Relaxed surfaces of Ni3SiGe2 (P21/c)

Miller indices refer to the conventional cell with roughly a = 10.2 Å, b = 5.3 Å, c = 6.7 Å, beta = 120.5°. A slab's termination, or an adsorbate's site, needn't be the most stable one. Unless it was free, the lattice is the bulk crystal's, which may come from another functional.

A (100) slab (8 Ge, 12 Ni and 4 Si atoms), relaxed in r2SCAN with the first 12 atoms held:
24
Lattice="5.2591 0 0 0 6.6738 0 0 0 21.7833" pbc="T T F"
Ge 0.921 0.62 5.784
Ge 1.709 3.957 5.784
Ni 2.609 1.961 6.686
Ni 0.021 5.298 6.686
Ni 0.083 2.606 6.915
Ni 2.547 5.943 6.915
Ge 4.261 0.633 7.67
Ge 3.628 3.97 7.67
Ge 1.642 2.373 8.735
Ge 0.988 5.71 8.735
Ni 2.683 0.396 9.614
Ni 5.206 3.732 9.614
Ni 0.018 0.974 9.904
Ni 2.611 4.311 9.904
Si 3.609 2.333 10.557
Si 4.279 5.67 10.557
Si 1.672 0.964 11.658
Si 0.958 4.301 11.658
Ni 5.209 2.315 12.211
Ni 2.68 5.652 12.211
Ni 2.619 2.97 12.442
Ni 0.011 6.307 12.442
Ge 3.577 0.974 13.385
Ge 4.312 4.311 13.385

A (100) slab (8 Ge, 12 Ni and 4 Si atoms), relaxed in r2SCAN with the first 14 atoms held:
24
Lattice="5.2591 0 0 0 6.6738 0 0 0 21.7833" pbc="T T F"
Ge 3.567 0.946 5.84
Ge 4.322 4.283 5.84
Ni 2.605 2.947 6.761
Ni 0.025 6.284 6.761
Ni 5.213 2.288 7.006
Ni 2.676 5.625 7.006
Si 1.669 0.935 7.604
Si 0.961 4.272 7.604
Si 3.592 2.334 8.631
Si 4.296 5.671 8.631
Ni 0.006 0.981 9.343
Ni 2.624 4.318 9.343
Ni 2.683 0.396 9.67
Ni 5.206 3.732 9.67
Ge 1.603 2.359 10.51
Ge 1.027 5.696 10.51
Ge 4.267 0.61 11.602
Ge 3.621 3.947 11.602
Ni 0.079 2.587 12.355
Ni 2.551 5.924 12.355
Ni 2.599 1.94 12.554
Ni 0.03 5.277 12.554
Ge 0.923 0.597 13.476
Ge 1.707 3.933 13.476

A (100) slab with H added as an adsorbate (16 Ge, 1 H, 24 Ni and 8 Si atoms), relaxed in r2SCAN with the first 24 atoms held:
49
Lattice="5.2591 6.6738 0 -5.2591 6.6738 0 0 0 21.7833" pbc="T T F"
Ge 1.709 3.957 5.784
Ge -4.338 7.294 5.784
Ge 0.921 7.294 5.784
Ge 1.709 10.631 5.784
Ni 0.021 5.298 6.686
Ni -2.65 8.635 6.686
Ni 2.609 8.635 6.686
Ni 0.021 11.972 6.686
Ni 0.083 2.606 6.915
Ni -2.712 5.943 6.915
Ni 2.547 5.943 6.915
Ni 0.083 9.28 6.915
Ge -1.632 3.97 7.67
Ge -0.998 7.306 7.67
Ge 4.261 7.306 7.67
Ge -1.632 10.643 7.67
Ge 1.642 2.373 8.735
Ge -4.271 5.71 8.735
Ge 0.988 5.71 8.735
Ge 1.642 9.047 8.735
Ni -0.053 3.732 9.614
Ni -2.576 7.069 9.614
Ni 2.683 7.069 9.614
Ni -0.053 10.406 9.614
Ni 0.018 0.969 9.904
Ni -2.651 4.304 9.909
Ni 2.61 4.312 9.905
Ni 0.024 7.649 9.884
Si -0.982 5.669 10.549
Si -1.649 9.008 10.529
Si -1.646 2.328 10.565
Si 4.281 5.672 10.56
Si 0.939 4.309 11.664
Si -3.57 7.636 11.686
Si 1.65 7.646 11.663
Si 0.949 10.961 11.67
Ni -0.044 2.312 12.216
Ni -2.582 5.643 12.207
Ni 2.672 5.654 12.2
Ni -0.084 8.992 12.238
Ni 0 6.297 12.439
Ni 2.622 9.643 12.448
Ni -2.635 9.654 12.405
Ni 0.017 12.974 12.442
Ge -0.96 4.322 13.407
Ge -1.664 7.616 13.41
Ge 3.578 7.64 13.371
Ge -0.957 10.983 13.392
H -2.081 7.697 14.888

A (100) slab with H added as an adsorbate (16 Ge, 1 H, 24 Ni and 8 Si atoms), relaxed in r2SCAN with the first 28 atoms held:
49
Lattice="5.2591 6.6738 0 -5.2591 6.6738 0 0 0 21.7833" pbc="T T F"
Ge -0.937 4.283 5.84
Ge -1.692 7.62 5.84
Ge 3.567 7.62 5.84
Ge -0.937 10.957 5.84
Ni 0.025 6.284 6.761
Ni -2.654 9.621 6.761
Ni 2.605 9.621 6.761
Ni 0.025 12.958 6.761
Ni -0.046 2.288 7.006
Ni -2.583 5.625 7.006
Ni 2.676 5.625 7.006
Ni -0.046 8.962 7.006
Si 0.961 4.272 7.604
Si -3.59 7.609 7.604
Si 1.669 7.609 7.604
Si 0.961 10.946 7.604
Si -1.667 2.334 8.631
Si -0.963 5.671 8.631
Si 4.296 5.671 8.631
Si -1.667 9.008 8.631
Ni 0.006 0.981 9.343
Ni -2.635 4.318 9.343
Ni 2.624 4.318 9.343
Ni 0.006 7.655 9.343
Ni -0.053 3.732 9.67
Ni -2.576 7.069 9.67
Ni 2.683 7.069 9.67
Ni -0.053 10.406 9.67
Ge 1.596 2.348 10.491
Ge -4.231 5.689 10.51
Ge 1.015 5.704 10.491
Ge 1.6 9.034 10.514
Ge -1.625 3.932 11.599
Ge -0.973 7.277 11.596
Ge 4.284 7.285 11.6
Ge -1.635 10.608 11.629
Ni -2.691 5.913 12.343
Ni 2.558 5.924 12.319
Ni 0.091 2.569 12.397
Ni 0.084 9.254 12.37
Ni 0.024 5.287 12.55
Ni -2.66 8.59 12.518
Ni 2.61 8.61 12.555
Ni 0.035 11.944 12.559
Ge 1.675 3.953 13.469
Ge -4.32 7.257 13.47
Ge 0.942 7.253 13.467
Ge 1.716 10.604 13.481
H 2.221 3.934 14.907

A (100) slab with H added as an adsorbate (16 Ge, 1 H, 24 Ni and 8 Si atoms), relaxed in r2SCAN with the first 28 atoms held:
49
Lattice="5.2591 6.6738 0 -5.2591 6.6738 0 0 0 21.7833" pbc="T T F"
Ge -0.937 4.283 5.84
Ge -1.692 7.62 5.84
Ge 3.567 7.62 5.84
Ge -0.937 10.957 5.84
Ni 0.025 6.284 6.761
Ni -2.654 9.621 6.761
Ni 2.605 9.621 6.761
Ni 0.025 12.958 6.761
Ni -0.046 2.288 7.006
Ni -2.583 5.625 7.006
Ni 2.676 5.625 7.006
Ni -0.046 8.962 7.006
Si 0.961 4.272 7.604
Si -3.59 7.609 7.604
Si 1.669 7.609 7.604
Si 0.961 10.946 7.604
Si -1.667 2.334 8.631
Si -0.963 5.671 8.631
Si 4.296 5.671 8.631
Si -1.667 9.008 8.631
Ni 0.006 0.981 9.343
Ni -2.635 4.318 9.343
Ni 2.624 4.318 9.343
Ni 0.006 7.655 9.343
Ni -0.053 3.732 9.67
Ni -2.576 7.069 9.67
Ni 2.683 7.069 9.67
Ni -0.053 10.406 9.67
Ge 1.597 2.354 10.504
Ge -4.226 5.682 10.534
Ge 1.024 5.699 10.504
Ge 1.589 9.032 10.538
Ge -1.625 3.949 11.572
Ge -0.977 7.312 11.608
Ge 4.28 7.267 11.615
Ge -1.65 10.63 11.553
Ni 0.081 2.58 12.349
Ni -2.679 5.925 12.349
Ni 2.549 5.927 12.346
Ni 0.064 9.294 12.427
Ni 0.028 5.295 12.549
Ni -2.658 8.625 12.546
Ni 2.618 8.625 12.556
Ni 0.045 11.902 12.604
Ge 1.697 3.942 13.462
Ge -4.307 7.247 13.465
Ge 0.938 7.298 13.476
H -0.009 10.544 13.522
Ge 1.961 10.653 13.666

A (100) slab with O added as an adsorbate (16 Ge, 24 Ni, 1 O and 8 Si atoms), relaxed in r2SCAN with the first 28 atoms held:
49
Lattice="5.2591 6.6738 0 -5.2591 6.6738 0 0 0 21.7833" pbc="T T F"
Ge -0.937 4.283 5.84
Ge -1.692 7.62 5.84
Ge 3.567 7.62 5.84
Ge -0.937 10.957 5.84
Ni 0.025 6.284 6.761
Ni -2.654 9.621 6.761
Ni 2.605 9.621 6.761
Ni 0.025 12.958 6.761
Ni -0.046 2.288 7.006
Ni -2.583 5.625 7.006
Ni 2.676 5.625 7.006
Ni -0.046 8.962 7.006
Si 0.961 4.272 7.604
Si -3.59 7.609 7.604
Si 1.669 7.609 7.604
Si 0.961 10.946 7.604
Si -1.667 2.334 8.631
Si -0.963 5.671 8.631
Si 4.296 5.671 8.631
Si -1.667 9.008 8.631
Ni 0.006 0.981 9.343
Ni -2.635 4.318 9.343
Ni 2.624 4.318 9.343
Ni 0.006 7.655 9.343
Ni -0.053 3.732 9.67
Ni -2.576 7.069 9.67
Ni 2.683 7.069 9.67
Ni -0.053 10.406 9.67
Ge -4.234 5.697 10.505
Ge 1.593 9.021 10.513
Ge 1.558 2.341 10.585
Ge 1.037 5.693 10.553
Ge -1.634 3.943 11.536
Ge -0.982 7.284 11.597
Ge 4.276 7.282 11.619
Ge -1.646 10.62 11.576
Ni -2.686 5.904 12.32
Ni 0.084 9.266 12.348
Ni 2.575 5.901 12.443
Ni 0.04 2.543 12.502
Ni 2.632 8.643 12.546
Ni 0.036 11.943 12.545
Ni 0.012 5.321 12.594
Ni -2.639 8.623 12.601
Ge -4.279 7.224 13.473
Ge 0.967 7.312 13.451
Ge 1.728 10.62 13.461
Ge 2.016 3.936 13.842
O 0.192 3.916 13.858

A (100) slab with O added as an adsorbate (16 Ge, 24 Ni, 1 O and 8 Si atoms), relaxed in r2SCAN with the first 24 atoms held:
49
Lattice="5.2591 6.6738 0 -5.2591 6.6738 0 0 0 21.7833" pbc="T T F"
Ge 1.709 3.957 5.784
Ge -4.338 7.294 5.784
Ge 0.921 7.294 5.784
Ge 1.709 10.631 5.784
Ni 0.021 5.298 6.686
Ni -2.65 8.635 6.686
Ni 2.609 8.635 6.686
Ni 0.021 11.972 6.686
Ni 0.083 2.606 6.915
Ni -2.712 5.943 6.915
Ni 2.547 5.943 6.915
Ni 0.083 9.28 6.915
Ge -1.632 3.97 7.67
Ge -0.998 7.306 7.67
Ge 4.261 7.306 7.67
Ge -1.632 10.643 7.67
Ge 1.642 2.373 8.735
Ge -4.271 5.71 8.735
Ge 0.988 5.71 8.735
Ge 1.642 9.047 8.735
Ni -0.053 3.732 9.614
Ni -2.576 7.069 9.614
Ni 2.683 7.069 9.614
Ni -0.053 10.406 9.614
Ni 0.027 0.964 9.898
Ni -2.644 4.306 9.88
Ni 2.627 4.32 9.882
Ni 0.021 7.654 9.92
Si -1.646 2.327 10.546
Si -0.986 5.675 10.55
Si 4.282 5.673 10.592
Si -1.637 9.015 10.612
Si 0.972 4.305 11.594
Si 0.956 10.958 11.631
Si -3.57 7.646 11.662
Si 1.681 7.65 11.677
Ni -0.035 2.334 12.166
Ni -2.57 5.645 12.193
Ni 2.678 5.692 12.26
Ni -0.026 8.992 12.32
Ni 0.035 6.291 12.416
Ni 2.639 9.653 12.427
Ni -2.65 9.593 12.495
Ni 0.038 12.964 12.467
Ge -0.919 4.302 13.365
Ge -1.642 7.592 13.382
Ge 3.636 7.686 13.374
O 2.859 4.368 13.714
Ge -0.59 10.984 13.788

A (100) slab (16 Ge, 24 Ni and 8 Si atoms), relaxed in r2SCAN with the first 28 atoms held:
48
Lattice="5.2591 6.6738 0 -5.2591 6.6738 0 0 0 21.7833" pbc="T T F"
Ge -0.937 4.283 5.84
Ge -1.692 7.62 5.84
Ge 3.567 7.62 5.84
Ge -0.937 10.957 5.84
Ni 0.025 6.284 6.761
Ni -2.654 9.621 6.761
Ni 2.605 9.621 6.761
Ni 0.025 12.958 6.761
Ni -0.046 2.288 7.006
Ni -2.583 5.625 7.006
Ni 2.676 5.625 7.006
Ni -0.046 8.962 7.006
Si 0.961 4.272 7.604
Si -3.59 7.609 7.604
Si 1.669 7.609 7.604
Si 0.961 10.946 7.604
Si -1.667 2.334 8.631
Si -0.963 5.671 8.631
Si 4.296 5.671 8.631
Si -1.667 9.008 8.631
Ni 0.006 0.981 9.343
Ni -2.635 4.318 9.343
Ni 2.624 4.318 9.343
Ni 0.006 7.655 9.343
Ni -0.053 3.732 9.67
Ni -2.576 7.069 9.67
Ni 2.683 7.069 9.67
Ni -0.053 10.406 9.67
Ge 1.601 2.359 10.511
Ge -4.231 5.695 10.51
Ge 1.029 5.695 10.512
Ge 1.603 9.033 10.511
Ge -1.637 3.942 11.604
Ge -0.988 7.274 11.603
Ge 4.27 7.282 11.601
Ge -1.638 10.616 11.604
Ni 0.078 2.583 12.361
Ni -2.705 5.917 12.357
Ni 2.557 5.921 12.355
Ni 0.076 9.253 12.355
Ni -2.655 8.605 12.549
Ni 0.032 5.269 12.554
Ni 2.602 8.609 12.553
Ni 0.03 11.945 12.551
Ge 1.711 3.927 13.48
Ge -4.334 7.266 13.473
Ge 0.928 7.263 13.475
Ge 1.705 10.6 13.472
